Relaxed surfaces of NiVTe2 (Pmna)

Miller indices refer to the conventional cell with roughly a = 7.8 Å, b = 7.4 Å, c = 6.2 Å. A slab's termination, or an adsorbate's site, needn't be the most stable one. Unless it was free, the lattice is the bulk crystal's, which may come from another functional.

A (010) slab (8 Ni, 16 Te and 8 V atoms), relaxed in r2SCAN+rVV10:
32
Lattice="6.1317 0 0 0 7.852 0 0 0 26.4077" pbc="T T F"
Te 4.598 1.963 7.265
Te 4.599 5.889 7.265
Te 1.525 0 7.996
Te 1.541 3.926 7.996
Ni 5.208 0 8.679
Ni 3.989 3.926 8.679
V 3.066 1.679 9.545
V 0 2.247 9.545
V 0 5.605 9.545
V 3.066 6.173 9.545
Ni 0.923 0 10.421
Ni 2.143 3.926 10.421
Te 4.606 0 11.092
Te 4.592 3.926 11.092
Te 1.533 1.963 11.833
Te 1.533 5.889 11.833
Te 4.599 1.963 14.575
Te 4.599 5.889 14.575
Te 1.526 0 15.316
Te 1.54 3.926 15.316
Ni 5.209 0 15.987
Ni 3.989 3.926 15.987
V 3.066 1.679 16.862
V 0 2.247 16.862
V 0 5.605 16.862
V 3.066 6.173 16.862
Ni 0.923 0 17.729
Ni 2.143 3.926 17.729
Te 4.607 0 18.411
Te 4.591 3.926 18.411
Te 1.533 1.963 19.143
Te 1.533 5.889 19.143
